Relaxed structures from a DFT study of CCH2CH2CCCHCHC adsorbed on Ir(111)

They can include metastable forms and reference structures, such as a clean host or a free molecule. Learned potentials proposed many of the starting structures, and made any amorphous part.

A slab (C8H6Ir96), relaxed in rev-vdW-DF2 with the first 64 atoms held:
110
Lattice="10.9144 0 0 -5.4572 9.4522 0 0 0 27.5" pbc="T T F"
Ir 1.364 0.788 6
Ir 4.093 0.788 6
Ir 6.822 0.788 6
Ir 9.55 0.788 6
Ir 0 3.151 6
Ir 2.729 3.151 6
Ir 5.457 3.151 6
Ir 8.186 3.151 6
Ir -1.364 5.514 6
Ir 1.364 5.514 6
Ir 4.093 5.514 6
Ir 6.822 5.514 6
Ir -2.729 7.877 6
Ir 0 7.877 6
Ir 2.729 7.877 6
Ir 5.457 7.877 6
Ir 0 0 8.228
Ir 2.729 0 8.228
Ir 5.457 0 8.228
Ir 8.186 0 8.228
Ir -1.364 2.363 8.228
Ir 1.364 2.363 8.228
Ir 4.093 2.363 8.228
Ir 6.822 2.363 8.228
Ir -2.729 4.726 8.228
Ir 0 4.726 8.228
Ir 2.729 4.726 8.228
Ir 5.457 4.726 8.228
Ir -4.093 7.089 8.228
Ir -1.364 7.089 8.228
Ir 1.364 7.089 8.228
Ir 4.093 7.089 8.228
Ir 0 1.575 10.456
Ir 2.729 1.575 10.456
Ir 5.457 1.575 10.456
Ir 8.186 1.575 10.456
Ir -1.364 3.938 10.456
Ir 1.364 3.938 10.456
Ir 4.093 3.938 10.456
Ir 6.822 3.938 10.456
Ir -2.729 6.301 10.456
Ir 0 6.301 10.456
Ir 2.729 6.301 10.456
Ir 5.457 6.301 10.456
Ir -4.093 8.665 10.456
Ir -1.364 8.665 10.456
Ir 1.364 8.665 10.456
Ir 4.093 8.665 10.456
Ir 1.364 0.788 12.684
Ir 4.093 0.788 12.684
Ir 6.822 0.788 12.684
Ir 9.55 0.788 12.684
Ir 0 3.151 12.684
Ir 2.729 3.151 12.684
Ir 5.457 3.151 12.684
Ir 8.186 3.151 12.684
Ir -1.364 5.514 12.684
Ir 1.364 5.514 12.684
Ir 4.093 5.514 12.684
Ir 6.822 5.514 12.684
Ir -2.729 7.877 12.684
Ir 0 7.877 12.684
Ir 2.729 7.877 12.684
Ir 5.457 7.877 12.684
Ir 2.731 0.021 14.899
Ir 10.907 0.006 14.892
Ir -1.348 2.372 14.899
Ir 1.37 2.397 14.924
Ir 4.099 2.373 14.904
Ir 6.825 2.361 14.893
Ir -2.72 4.731 14.898
Ir 0.007 4.729 14.89
Ir 2.725 4.73 14.902
Ir 5.454 4.713 14.912
Ir -1.372 7.083 14.889
Ir 1.376 7.066 14.915
Ir 4.085 7.076 14.901
Ir 6.813 7.08 14.893
Ir 0.002 9.448 14.886
Ir 2.72 9.45 14.898
Ir 0.016 1.542 17.076
Ir 8.245 1.541 17.084
Ir 2.701 1.55 17.084
Ir -1.424 3.909 17.149
Ir -2.782 6.32 17.067
Ir -0.054 6.386 17.124
Ir 5.473 6.352 17.073
Ir -4.088 8.668 17.075
Ir -1.362 8.688 17.073
Ir 1.355 8.669 17.079
Ir 4.088 8.655 17.077
Ir 5.488 1.527 17.174
Ir 4.145 3.916 17.241
Ir 6.867 3.928 17.162
Ir 2.742 6.312 17.184
Ir 1.388 3.956 17.285
C -0.163 4.804 18.376
C 5.589 3.062 18.469
C 2.325 5.139 18.899
C 3.507 4.404 19.064
C 5.387 3.25 19.87
C 0.041 4.92 19.854
C 1.418 5.588 20.037
H 1.304 6.682 20.005
C 4.26 3.975 20.19
H 0.043 3.907 20.292
H -0.774 5.498 20.32
H 6.09 2.846 20.601
H 1.865 5.32 21.008
H 3.968 4.21 21.217

A slab (C8H6Ir96), relaxed in rev-vdW-DF2 with the first 64 atoms held:
110
Lattice="10.9144 0 0 -5.4572 9.4522 0 0 0 27.5" pbc="T T F"
Ir 1.364 0.788 6
Ir 4.093 0.788 6
Ir 6.822 0.788 6
Ir 9.55 0.788 6
Ir 0 3.151 6
Ir 2.729 3.151 6
Ir 5.457 3.151 6
Ir 8.186 3.151 6
Ir -1.364 5.514 6
Ir 1.364 5.514 6
Ir 4.093 5.514 6
Ir 6.822 5.514 6
Ir -2.729 7.877 6
Ir 0 7.877 6
Ir 2.729 7.877 6
Ir 5.457 7.877 6
Ir 0 0 8.228
Ir 2.729 0 8.228
Ir 5.457 0 8.228
Ir 8.186 0 8.228
Ir -1.364 2.363 8.228
Ir 1.364 2.363 8.228
Ir 4.093 2.363 8.228
Ir 6.822 2.363 8.228
Ir -2.729 4.726 8.228
Ir 0 4.726 8.228
Ir 2.729 4.726 8.228
Ir 5.457 4.726 8.228
Ir -4.093 7.089 8.228
Ir -1.364 7.089 8.228
Ir 1.364 7.089 8.228
Ir 4.093 7.089 8.228
Ir 0 1.575 10.456
Ir 2.729 1.575 10.456
Ir 5.457 1.575 10.456
Ir 8.186 1.575 10.456
Ir -1.364 3.938 10.456
Ir 1.364 3.938 10.456
Ir 4.093 3.938 10.456
Ir 6.822 3.938 10.456
Ir -2.729 6.301 10.456
Ir 0 6.301 10.456
Ir 2.729 6.301 10.456
Ir 5.457 6.301 10.456
Ir -4.093 8.665 10.456
Ir -1.364 8.665 10.456
Ir 1.364 8.665 10.456
Ir 4.093 8.665 10.456
Ir 1.364 0.788 12.684
Ir 4.093 0.788 12.684
Ir 6.822 0.788 12.684
Ir 9.55 0.788 12.684
Ir 0 3.151 12.684
Ir 2.729 3.151 12.684
Ir 5.457 3.151 12.684
Ir 8.186 3.151 12.684
Ir -1.364 5.514 12.684
Ir 1.364 5.514 12.684
Ir 4.093 5.514 12.684
Ir 6.822 5.514 12.684
Ir -2.729 7.877 12.684
Ir 0 7.877 12.684
Ir 2.729 7.877 12.684
Ir 5.457 7.877 12.684
Ir -0.001 0.002 14.896
Ir 5.463 0 14.885
Ir 8.203 0.011 14.9
Ir 1.364 2.348 14.912
Ir -1.365 2.364 14.887
Ir 4.08 2.35 14.933
Ir 6.827 2.369 14.901
Ir 0.004 4.707 14.904
Ir 2.735 4.715 14.894
Ir 5.472 4.729 14.907
Ir 8.181 4.72 14.904
Ir -1.368 7.082 14.892
Ir 1.37 7.084 14.903
Ir 4.113 7.094 14.898
Ir 6.825 7.081 14.89
Ir -2.725 9.446 14.902
Ir 5.475 1.561 17.091
Ir 4.097 3.935 17.089
Ir 6.793 3.921 17.075
Ir 1.424 3.979 17.08
Ir 0.023 6.282 17.084
Ir 2.765 6.288 17.083
Ir -1.259 8.645 17.06
Ir 4.053 8.631 17.067
Ir -4.074 8.701 17.128
Ir 1.39 8.664 17.08
Ir 2.776 1.526 17.234
Ir 0.012 1.581 17.197
Ir 8.153 1.557 17.166
Ir -1.353 3.987 17.153
Ir -2.662 6.284 17.168
Ir 5.455 6.296 17.213
C 9.492 2.417 18.418
C -4.014 7.109 18.407
C 1.845 0.321 18.865
C 0.749 1.184 19.023
H -1.995 8.619 19.724
C -1.151 2.327 19.823
C -3.874 7.515 19.856
C -3.057 8.841 19.928
C 0.026 1.683 20.144
H 6.029 7.687 20.267
H -3.396 6.72 20.452
H 9.068 2.736 20.559
H -3.121 9.282 20.938
H 0.364 1.533 21.173

A slab (C8H6Ir96), relaxed in rev-vdW-DF2 with the first 64 atoms held:
110
Lattice="10.9144 0 0 -5.4572 9.4522 0 0 0 27.5" pbc="T T F"
Ir 1.364 0.788 6
Ir 4.093 0.788 6
Ir 6.822 0.788 6
Ir 9.55 0.788 6
Ir 0 3.151 6
Ir 2.729 3.151 6
Ir 5.457 3.151 6
Ir 8.186 3.151 6
Ir -1.364 5.514 6
Ir 1.364 5.514 6
Ir 4.093 5.514 6
Ir 6.822 5.514 6
Ir -2.729 7.877 6
Ir 0 7.877 6
Ir 2.729 7.877 6
Ir 5.457 7.877 6
Ir 0 0 8.228
Ir 2.729 0 8.228
Ir 5.457 0 8.228
Ir 8.186 0 8.228
Ir -1.364 2.363 8.228
Ir 1.364 2.363 8.228
Ir 4.093 2.363 8.228
Ir 6.822 2.363 8.228
Ir -2.729 4.726 8.228
Ir 0 4.726 8.228
Ir 2.729 4.726 8.228
Ir 5.457 4.726 8.228
Ir -4.093 7.089 8.228
Ir -1.364 7.089 8.228
Ir 1.364 7.089 8.228
Ir 4.093 7.089 8.228
Ir 0 1.575 10.456
Ir 2.729 1.575 10.456
Ir 5.457 1.575 10.456
Ir 8.186 1.575 10.456
Ir -1.364 3.938 10.456
Ir 1.364 3.938 10.456
Ir 4.093 3.938 10.456
Ir 6.822 3.938 10.456
Ir -2.729 6.301 10.456
Ir 0 6.301 10.456
Ir 2.729 6.301 10.456
Ir 5.457 6.301 10.456
Ir -4.093 8.665 10.456
Ir -1.364 8.665 10.456
Ir 1.364 8.665 10.456
Ir 4.093 8.665 10.456
Ir 1.364 0.788 12.684
Ir 4.093 0.788 12.684
Ir 6.822 0.788 12.684
Ir 9.55 0.788 12.684
Ir 0 3.151 12.684
Ir 2.729 3.151 12.684
Ir 5.457 3.151 12.684
Ir 8.186 3.151 12.684
Ir -1.364 5.514 12.684
Ir 1.364 5.514 12.684
Ir 4.093 5.514 12.684
Ir 6.822 5.514 12.684
Ir -2.729 7.877 12.684
Ir 0 7.877 12.684
Ir 2.729 7.877 12.684
Ir 5.457 7.877 12.684
Ir 0.009 0.005 14.882
Ir 2.748 0.016 14.915
Ir 8.195 0.028 14.94
Ir -1.356 2.37 14.91
Ir 1.37 2.372 14.901
Ir 4.09 2.369 14.869
Ir 6.829 2.359 14.899
Ir 0.008 4.721 14.883
Ir 2.719 4.723 14.879
Ir 5.468 4.704 14.921
Ir 8.182 4.711 14.915
Ir -1.366 7.072 14.896
Ir 1.364 7.083 14.906
Ir 4.089 7.086 14.893
Ir 6.821 7.082 14.893
Ir 0.013 9.447 14.9
Ir 0.077 1.488 17.07
Ir 5.482 1.498 17.084
Ir 1.376 3.931 17.137
Ir 4.059 4.017 17.127
Ir -2.77 6.332 17.073
Ir 2.77 6.323 17.077
Ir 5.462 6.313 17.083
Ir -1.339 8.601 17.079
Ir 1.377 8.636 17.085
Ir -4.071 8.654 17.081
Ir 4.115 8.655 17.084
Ir 2.721 1.554 17.213
Ir -1.38 3.946 17.167
Ir 6.766 3.947 17.241
Ir 0.009 6.331 17.2
Ir 8.243 1.521 17.296
C 4.112 2.455 18.371
C 0.051 4.719 18.415
C 7.649 2.803 18.822
C 9.017 3.02 18.879
C 5.267 2.118 19.148
C 6.355 3.152 19.285
H 5.247 1.29 19.868
H -0.155 2.265 19.885
C -0.169 4.443 19.881
C -0.894 3.074 20.007
H 6.249 3.947 20.033
H -0.812 5.242 20.292
H 0.782 4.45 20.438
H -1.378 2.954 20.989

A slab (C8H6Ir96), relaxed in rev-vdW-DF2 with the first 64 atoms held:
110
Lattice="10.9144 0 0 -5.4572 9.4522 0 0 0 27.5" pbc="T T F"
Ir 1.364 0.788 6
Ir 4.093 0.788 6
Ir 6.822 0.788 6
Ir 9.55 0.788 6
Ir 0 3.151 6
Ir 2.729 3.151 6
Ir 5.457 3.151 6
Ir 8.186 3.151 6
Ir -1.364 5.514 6
Ir 1.364 5.514 6
Ir 4.093 5.514 6
Ir 6.822 5.514 6
Ir -2.729 7.877 6
Ir 0 7.877 6
Ir 2.729 7.877 6
Ir 5.457 7.877 6
Ir 0 0 8.228
Ir 2.729 0 8.228
Ir 5.457 0 8.228
Ir 8.186 0 8.228
Ir -1.364 2.363 8.228
Ir 1.364 2.363 8.228
Ir 4.093 2.363 8.228
Ir 6.822 2.363 8.228
Ir -2.729 4.726 8.228
Ir 0 4.726 8.228
Ir 2.729 4.726 8.228
Ir 5.457 4.726 8.228
Ir -4.093 7.089 8.228
Ir -1.364 7.089 8.228
Ir 1.364 7.089 8.228
Ir 4.093 7.089 8.228
Ir 0 1.575 10.456
Ir 2.729 1.575 10.456
Ir 5.457 1.575 10.456
Ir 8.186 1.575 10.456
Ir -1.364 3.938 10.456
Ir 1.364 3.938 10.456
Ir 4.093 3.938 10.456
Ir 6.822 3.938 10.456
Ir -2.729 6.301 10.456
Ir 0 6.301 10.456
Ir 2.729 6.301 10.456
Ir 5.457 6.301 10.456
Ir -4.093 8.665 10.456
Ir -1.364 8.665 10.456
Ir 1.364 8.665 10.456
Ir 4.093 8.665 10.456
Ir 1.364 0.788 12.684
Ir 4.093 0.788 12.684
Ir 6.822 0.788 12.684
Ir 9.55 0.788 12.684
Ir 0 3.151 12.684
Ir 2.729 3.151 12.684
Ir 5.457 3.151 12.684
Ir 8.186 3.151 12.684
Ir -1.364 5.514 12.684
Ir 1.364 5.514 12.684
Ir 4.093 5.514 12.684
Ir 6.822 5.514 12.684
Ir -2.729 7.877 12.684
Ir 0 7.877 12.684
Ir 2.729 7.877 12.684
Ir 5.457 7.877 12.684
Ir 0.012 0.004 14.885
Ir 2.73 0.03 14.931
Ir 5.447 0.004 14.898
Ir 8.195 0.006 14.881
Ir -1.333 2.341 14.93
Ir 1.368 2.364 14.914
Ir 4.088 2.356 14.886
Ir 6.824 2.354 14.9
Ir -2.708 4.711 14.896
Ir 0.009 4.713 14.894
Ir 2.72 4.704 14.903
Ir 5.472 4.712 14.882
Ir -4.087 7.091 14.888
Ir -1.352 7.092 14.895
Ir 1.375 7.086 14.893
Ir 4.111 7.087 14.895
Ir 8.171 1.573 17.082
Ir -1.349 3.935 17.081
Ir 6.889 3.947 17.072
Ir 4.156 3.995 17.11
Ir -2.7 6.288 17.079
Ir 0.014 6.3 17.077
Ir 2.748 6.303 17.07
Ir 5.483 6.255 17.068
Ir -4.009 8.583 17.119
Ir -1.339 8.625 17.089
Ir 4.027 8.598 17.14
Ir 1.373 8.652 17.085
Ir 5.536 1.536 17.181
Ir 1.359 3.997 17.184
Ir -0.003 1.565 17.283
Ir 2.743 1.596 17.314
C 4.279 2.445 18.405
C 5.414 9.23 18.364
C 1.789 3.079 18.924
C 1 1.932 19.024
C -5.172 9.278 19.763
C 4.05 2.643 19.873
H 3.017 4.564 19.879
C 2.765 3.502 20.005
C 0.861 1.01 20.12
H 4.919 3.132 20.345
H 3.908 1.658 20.352
H 5.6 8.414 20.413
H 2.305 3.37 20.999
H 1.247 1.231 21.119
